Relaxed crystal structures

Sr3NiZn2Sb4 (R-3m), relaxed in r2SCAN:
{"group": "R-3m", "cell": {"a": 4.363, "c": 50.202}, "sites": [["Sr", "3a", 0, 0, 0], ["Sr", "6c", 0, 0, 0.2288], ["Ni", "3b", 0, 0, 0.5], ["Zn", "6c", 0, 0, 0.2932], ["Sb", "6c", 0, 0, 0.1465], ["Sb", "6c", 0, 0, 0.3895]]}

Sr3NiZn2Sb4 (Cm), relaxed in r2SCAN:
{"group": "Cm", "cell": {"a": 16.71, "b": 4.569, "c": 7.642, "beta": 110.82}, "sites": [["Sr", "2a", 0, 0, 0.5], ["Sr", "2a", 0.1393, 0, 0.0828], ["Sr", "2a", 0.8578, 0, 0.909], ["Sb", "2a", 0.2068, 0, 0.6663], ["Sb", "2a", 0.7921, 0, 0.2765], ["Sb", "2a", 0.4998, 0, 0.1931], ["Sb", "2a", 0.4955, 0, 0.8073], ["Zn", "2a", 0.3371, 0, 0.5416], ["Zn", "2a", 0.673, 0, 0.455], ["Ni", "2a", 0.3593, 0, 0.2515]]}

Sr3NiZn2Sb4 (Cm), relaxed in r2SCAN:
{"group": "Cm", "cell": {"a": 16.977, "b": 4.643, "c": 7.458, "beta": 112}, "sites": [["Sr", "2a", 0, 0, 0.5], ["Sr", "2a", 0.1363, 0, 0.0807], ["Sr", "2a", 0.8588, 0, 0.8744], ["Sb", "2a", 0.2096, 0, 0.6715], ["Sb", "2a", 0.7873, 0, 0.3204], ["Sb", "2a", 0.501, 0, 0.1869], ["Sb", "2a", 0.4892, 0, 0.7879], ["Ni", "2a", 0.3373, 0, 0.5507], ["Zn", "2a", 0.6622, 0, 0.4765], ["Zn", "2a", 0.3592, 0, 0.2567]]}

Sr3PdZn2Sb4 (Cm), no spin, relaxed in r2SCAN:
{"group": "Cm", "cell": {"a": 17.035, "b": 4.638, "c": 7.542, "beta": 110.96}, "sites": [["Sr", "2a", 0, 0, 0.5], ["Sr", "2a", 0.1394, 0, 0.0746], ["Sr", "2a", 0.862, 0, 0.8755], ["Sb", "2a", 0.2076, 0, 0.6754], ["Sb", "2a", 0.7884, 0, 0.2853], ["Sb", "2a", 0.5081, 0, 0.1901], ["Sb", "2a", 0.5007, 0, 0.804], ["Pd", "2a", 0.3442, 0, 0.5547], ["Zn", "2a", 0.6754, 0, 0.4785], ["Zn", "2a", 0.3612, 0, 0.239]]}

Sr3PdZn2Sb4 (Cm), no spin, relaxed in r2SCAN:
{"group": "Cm", "cell": {"a": 16.971, "b": 4.701, "c": 7.516, "beta": 111.98}, "sites": [["Sr", "2a", 0, 0, 0.5], ["Sr", "2a", 0.1417, 0, 0.0953], ["Sr", "2a", 0.8605, 0, 0.9148], ["Sb", "2a", 0.2089, 0, 0.6825], ["Sb", "2a", 0.7908, 0, 0.3005], ["Sb", "2a", 0.5067, 0, 0.1969], ["Sb", "2a", 0.4992, 0, 0.8101], ["Zn", "2a", 0.3372, 0, 0.5565], ["Zn", "2a", 0.6737, 0, 0.4718], ["Pd", "2a", 0.3565, 0, 0.241]]}

Sr3NiZn2Sb4 (P21/m), relaxed in r2SCAN:
{"group": "P2_1/m", "cell": {"a": 7.726, "b": 4.445, "c": 16.878, "beta": 90.23}, "sites": [["Sr", "2e", 0.2502, 0.25, 0.0034], ["Sr", "2e", 0.2499, 0.25, 0.265], ["Sr", "2e", 0.7474, 0.75, 0.2688], ["Sb", "2e", 0.0648, 0.75, 0.1357], ["Sb", "2e", 0.5961, 0.25, 0.1334], ["Ni", "2e", 0.9145, 0.25, 0.1344], ["Sb", "2e", 0.4154, 0.75, 0.3943], ["Sb", "2e", 0.9182, 0.25, 0.3946], ["Zn", "2e", 0.0834, 0.75, 0.441], ["Zn", "2e", 0.5848, 0.25, 0.439]]}

Sr3NiZn2Sb4 (P-1), relaxed in r2SCAN:
{"group": "P-1", "cell": {"a": 8.661, "b": 9.181, "c": 7.549, "alpha": 89.87, "beta": 109.79, "gamma": 74.85}, "sites": [["Sr", "1b", 0, 0, 0.5], ["Sr", "1g", 0, 0.5, 0.5], ["Sr", "2i", 0.2798, 0.9298, 0.0847], ["Sr", "2i", 0.283, 0.4289, 0.0817], ["Sb", "2i", 0.4127, 0.901, 0.7028], ["Sb", "2i", 0.4191, 0.3924, 0.688], ["Sb", "2i", 0.0008, 0.7498, 0.2005], ["Sb", "2i", 0.0119, 0.2478, 0.1894], ["Zn", "2i", 0.6618, 0.8392, 0.5544], ["Zn", "2i", 0.6677, 0.3281, 0.5266], ["Ni", "2i", 0.7231, 0.8148, 0.2684]]}

Sr3NiZn2Sb4 (P21/m), no spin, relaxed in r2SCAN:
{"group": "P2_1/m", "cell": {"a": 16.762, "b": 4.534, "c": 7.682, "beta": 110.7}, "sites": [["Sr", "2e", 0.7465, 0.75, 0.4715], ["Sr", "2e", 0.8923, 0.75, 0.065], ["Sr", "2e", 0.6116, 0.75, 0.906], ["Sb", "2e", 0.9543, 0.75, 0.6965], ["Sb", "2e", 0.5398, 0.75, 0.3014], ["Sb", "2e", 0.2531, 0.75, 0.2205], ["Sb", "2e", 0.2409, 0.75, 0.8294], ["Zn", "2e", 0.0821, 0.75, 0.5633], ["Zn", "2e", 0.422, 0.75, 0.4824], ["Ni", "2e", 0.1165, 0.75, 0.2884]]}

Sr3NiZn2Sb4 (Pma2), relaxed in r2SCAN:
{"group": "Pma2", "cell": {"a": 6.691, "b": 6.725, "c": 24.251}, "sites": [["Sb", "2a", 0, 0, 0], ["Sb", "2b", 0, 0.5, 0.0005], ["Ni", "2c", 0.25, 0.2502, 0.0466], ["Sr", "2c", 0.25, 0.7502, 0.1005], ["Sb", "2c", 0.25, 0.2498, 0.1522], ["Zn", "2a", 0, 0, 0.2105], ["Zn", "2b", 0, 0.5, 0.2107], ["Sb", "2c", 0.25, 0.7431, 0.2775], ["Sr", "2c", 0.25, 0.2403, 0.3061], ["Sr", "2c", 0.25, 0.7147, 0.4292], ["Sb", "2c", 0.25, 0.223, 0.4403], ["Zn", "2a", 0, 0, 0.5076], ["Sb", "2c", 0.25, 0.7813, 0.571], ["Sr", "2c", 0.25, 0.2911, 0.5883], ["Sr", "2c", 0.25, 0.7947, 0.7129], ["Sb", "2c", 0.25, 0.2871, 0.7261], ["Zn", "2b", 0, 0.5, 0.7944], ["Sb", "2c", 0.25, 0.7404, 0.8518], ["Sr", "2c", 0.25, 0.2368, 0.8899], ["Ni", "2c", 0.25, 0.7448, 0.956]]}

Sr3NiZn2Sb4 (P-1), relaxed in r2SCAN:
{"group": "P-1", "cell": {"a": 6.801, "b": 6.911, "c": 48.02, "alpha": 87.02, "beta": 92.22, "gamma": 90.85}, "sites": [["Zn", "2i", 0.0614, 0.1774, 0.0069], ["Zn", "2i", 0.6015, 0.6422, 0.0111], ["Ni", "2i", 0.1712, 0.5695, 0.0115], ["Ni", "2i", 0.6237, 0.1481, 0.0176], ["Sb", "2i", 0.8394, 0.9116, 0.0455], ["Sb", "2i", 0.3857, 0.3586, 0.0459], ["Sb", "2i", 0.8847, 0.4115, 0.0421], ["Sb", "2i", 0.3514, 0.8795, 0.0364], ["Ni", "2i", 0.1278, 0.1095, 0.0614], ["Ni", "2i", 0.6209, 0.6358, 0.0627], ["Sr", "2i", 0.1425, 0.6272, 0.0976], ["Sr", "2i", 0.6496, 0.1718, 0.1023], ["Sb", "2i", 0.1507, 0.1183, 0.1141], ["Sb", "2i", 0.6428, 0.658, 0.1149], ["Zn", "2i", 0.909, 0.8745, 0.1442], ["Zn", "2i", 0.4025, 0.8745, 0.1447], ["Sb", "2i", 0.1614, 0.6497, 0.177], ["Sb", "2i", 0.666, 0.0786, 0.1768], ["Sr", "2i", 0.1664, 0.1596, 0.184], ["Sr", "2i", 0.6649, 0.5654, 0.1844], ["Sr", "2i", 0.1834, 0.6355, 0.2478], ["Sr", "2i", 0.6817, 0.0453, 0.2476], ["Sb", "2i", 0.1826, 0.1229, 0.2543], ["Sb", "2i", 0.686, 0.5532, 0.2544], ["Zn", "2i", 0.9432, 0.326, 0.2871], ["Zn", "2i", 0.4429, 0.326, 0.2868], ["Sb", "2i", 0.2035, 0.5294, 0.3196], ["Sb", "2i", 0.7001, 0.0993, 0.3196], ["Sr", "2i", 0.2025, 0.0163, 0.3258], ["Sr", "2i", 0.7043, 0.6079, 0.3258], ["Sr", "2i", 0.2197, 0.4935, 0.3901], ["Sr", "2i", 0.7215, 0.0849, 0.3901], ["Sb", "2i", 0.224, 1.0019, 0.3962], ["Sb", "2i", 0.7205, 0.5721, 0.3963], ["Zn", "2i", 0.981, 0.7754, 0.4288], ["Zn", "2i", 0.481, 0.7753, 0.4291], ["Sb", "2i", 0.238, 0.5489, 0.4617], ["Sb", "2i", 0.7415, 0.9785, 0.4617], ["Sr", "2i", 0.2423, 0.0573, 0.4678], ["Sr", "2i", 0.7405, 0.4657, 0.4678]]}

Sr3NiZn2Sb4 (P-1), relaxed in r2SCAN:
{"group": "P-1", "cell": {"a": 6.706, "b": 6.893, "c": 49.332, "alpha": 89.55, "beta": 86.57, "gamma": 90.23}, "sites": [["Ni", "1a", 0, 0, 0], ["Ni", "1e", 0.5, 0.5, 0], ["Sb", "2i", 0.3133, 0.8256, 0.0179], ["Sb", "2i", 0.8423, 0.673, 0.0146], ["Ni", "2i", 0.1559, 0.4909, 0.0314], ["Ni", "2i", 0.6549, 0.0104, 0.0283], ["Sb", "2i", 0.4696, 0.3061, 0.0465], ["Sb", "2i", -0.0062, 0.1578, 0.0478], ["Ni", "2i", 0.5464, 0.653, 0.0467], ["Zn", "2i", 0.5066, 0.9313, 0.0731], ["Zn", "2i", 0.8584, 0.5333, 0.0669], ["Sr", "2i", 0.4157, 0.5072, 0.1091], ["Sr", "2i", 0.9232, 0.0656, 0.1139], ["Sb", "2i", 0.4172, 0.0176, 0.1235], ["Sb", "2i", 0.9128, 0.5562, 0.1207], ["Zn", "2i", 0.1566, 0.7708, 0.1528], ["Zn", "2i", 0.6487, 0.7702, 0.1528], ["Sb", "2i", 0.3869, 0.5521, 0.1844], ["Sb", "2i", 0.8907, 0.9825, 0.1845], ["Sr", "2i", 0.3872, 0.0639, 0.1923], ["Sr", "2i", 0.8848, 0.4722, 0.191], ["Sr", "2i", 0.3585, 0.5592, 0.2536], ["Sr", "2i", 0.8585, 0.968, 0.2538], ["Sb", "2i", 0.3556, 0.0472, 0.26], ["Sb", "2i", 0.856, 0.4785, 0.2594], ["Zn", "2i", 0.0913, 0.2624, 0.2919], ["Zn", "2i", 0.592, 0.2623, 0.2918], ["Sb", "2i", 0.328, 0.4764, 0.3238], ["Sb", "2i", 0.8273, 0.0444, 0.3238], ["Sr", "2i", 0.3246, 0.9647, 0.33], ["Sr", "2i", 0.8252, 0.5554, 0.3299], ["Sr", "2i", 0.297, 0.4607, 0.3926], ["Sr", "2i", 0.7976, 0.0521, 0.3926], ["Sb", "2i", 0.2952, 0.9716, 0.3985], ["Sb", "2i", 0.7943, 0.5405, 0.3984], ["Zn", "2i", 0.0306, 0.7541, 0.4306], ["Zn", "2i", 0.5306, 0.7541, 0.4306], ["Sb", "2i", 0.266, 0.5366, 0.4627], ["Sb", "2i", 0.7669, 0.9678, 0.4627], ["Sr", "2i", 0.2641, 0.0474, 0.4687], ["Sr", "2i", 0.7635, 0.4563, 0.4687]]}

Sr3NiZn2Sb4 (P-1), relaxed in r2SCAN:
{"group": "P-1", "cell": {"a": 6.704, "b": 6.922, "c": 48.544, "alpha": 88.91, "beta": 89.02, "gamma": 89.98}, "sites": [["Ni", "1a", 0, 0, 0], ["Ni", "1e", 0.5, 0.5, 0], ["Sb", "2i", 0.3302, 0.8195, 0.0155], ["Sb", "2i", 0.8454, 0.6662, 0.0175], ["Ni", "2i", 0.1746, 0.4885, 0.0298], ["Ni", "2i", 0.671, 0.0063, 0.0316], ["Sb", "2i", 0.5237, 0.344, 0.0471], ["Sb", "2i", 0.0164, 0.1625, 0.0477], ["Zn", "2i", 0.7047, 0.7781, 0.0684], ["Zn", "2i", 0.3865, 0.9918, 0.0657], ["Ni", "2i", 0.8596, 0.471, 0.0636], ["Sr", "2i", 0.2825, 0.5259, 0.1017], ["Sr", "2i", 0.7884, 0.1154, 0.1102], ["Sb", "2i", 0.2939, 0.0347, 0.1182], ["Sb", "2i", 0.7972, 0.5923, 0.1151], ["Zn", "2i", 0.0451, 0.7962, 0.1477], ["Zn", "2i", 0.5337, 0.7982, 0.1482], ["Sb", "2i", 0.2879, 0.5719, 0.1798], ["Sb", "2i", 0.7904, 1.0075, 0.1805], ["Sr", "2i", 0.2886, 0.0864, 0.1881], ["Sr", "2i", 0.7877, 0.4986, 0.1871], ["Sr", "2i", 0.2807, 0.5777, 0.2502], ["Sr", "2i", 0.7811, 0.9871, 0.2506], ["Sb", "2i", 0.2804, 0.0653, 0.2568], ["Sb", "2i", 0.7801, 0.4975, 0.2563], ["Zn", "2i", 0.0261, 0.2782, 0.2891], ["Zn", "2i", 0.5264, 0.2783, 0.2891], ["Sb", "2i", 0.2722, 0.4897, 0.3214], ["Sb", "2i", 0.7723, 0.0585, 0.3215], ["Sr", "2i", 0.2715, 0.977, 0.3277], ["Sr", "2i", 0.7714, 0.5693, 0.3276], ["Sr", "2i", 0.2635, 0.4684, 0.3912], ["Sr", "2i", 0.7635, 0.0609, 0.3913], ["Sb", "2i", 0.2628, 0.9792, 0.3971], ["Sb", "2i", 0.7628, 0.5485, 0.3971], ["Zn", "2i", 0.0087, 0.7594, 0.4297], ["Zn", "2i", 0.5088, 0.7594, 0.4297], ["Sb", "2i", 0.2547, 0.5396, 0.4622], ["Sb", "2i", 0.7547, 0.9704, 0.4622], ["Sr", "2i", 0.254, 0.0504, 0.4682], ["Sr", "2i", 0.754, 0.4581, 0.4682]]}

Sr3NiZn2Sb4 (P-1), relaxed in r2SCAN:
{"group": "P-1", "cell": {"a": 4.555, "b": 8.186, "c": 30.377, "alpha": 90.97, "beta": 90.76, "gamma": 90.38}, "sites": [["Sr", "2i", 0.2082, 0.1432, 0.0889], ["Sr", "2i", 0.2176, 0.6107, 0.0952], ["Sr", "2i", 0.2287, 0.2489, 0.2343], ["Sr", "2i", 0.2373, 0.2419, 0.3753], ["Sr", "2i", 0.264, 0.2727, 0.6244], ["Sr", "2i", 0.2777, 0.3118, 0.7665], ["Ni", "2i", 0.1492, 0.3691, 0.9973], ["Ni", "2i", 0.1939, 0.8878, 0.0052], ["Zn", "2i", 0.23, 0.8856, 0.2994], ["Zn", "2i", 0.2461, 0.5802, 0.4653], ["Zn", "2i", 0.2539, 0.9237, 0.5339], ["Zn", "2i", 0.2823, 0.9498, 0.8322], ["Sb", "2i", 0.2167, 0.8881, 0.1761], ["Sb", "2i", 0.2274, 0.5659, 0.3058], ["Sb", "2i", 0.2433, 0.9099, 0.4422], ["Sb", "2i", 0.2563, 0.5932, 0.5562], ["Sb", "2i", 0.2681, 0.9384, 0.6967], ["Sb", "2i", 0.274, 0.631, 0.8443], ["Sb", "2i", 0.2996, 0.1224, 0.9554], ["Sb", "2i", 0.3415, 0.6272, 0.9675]]}
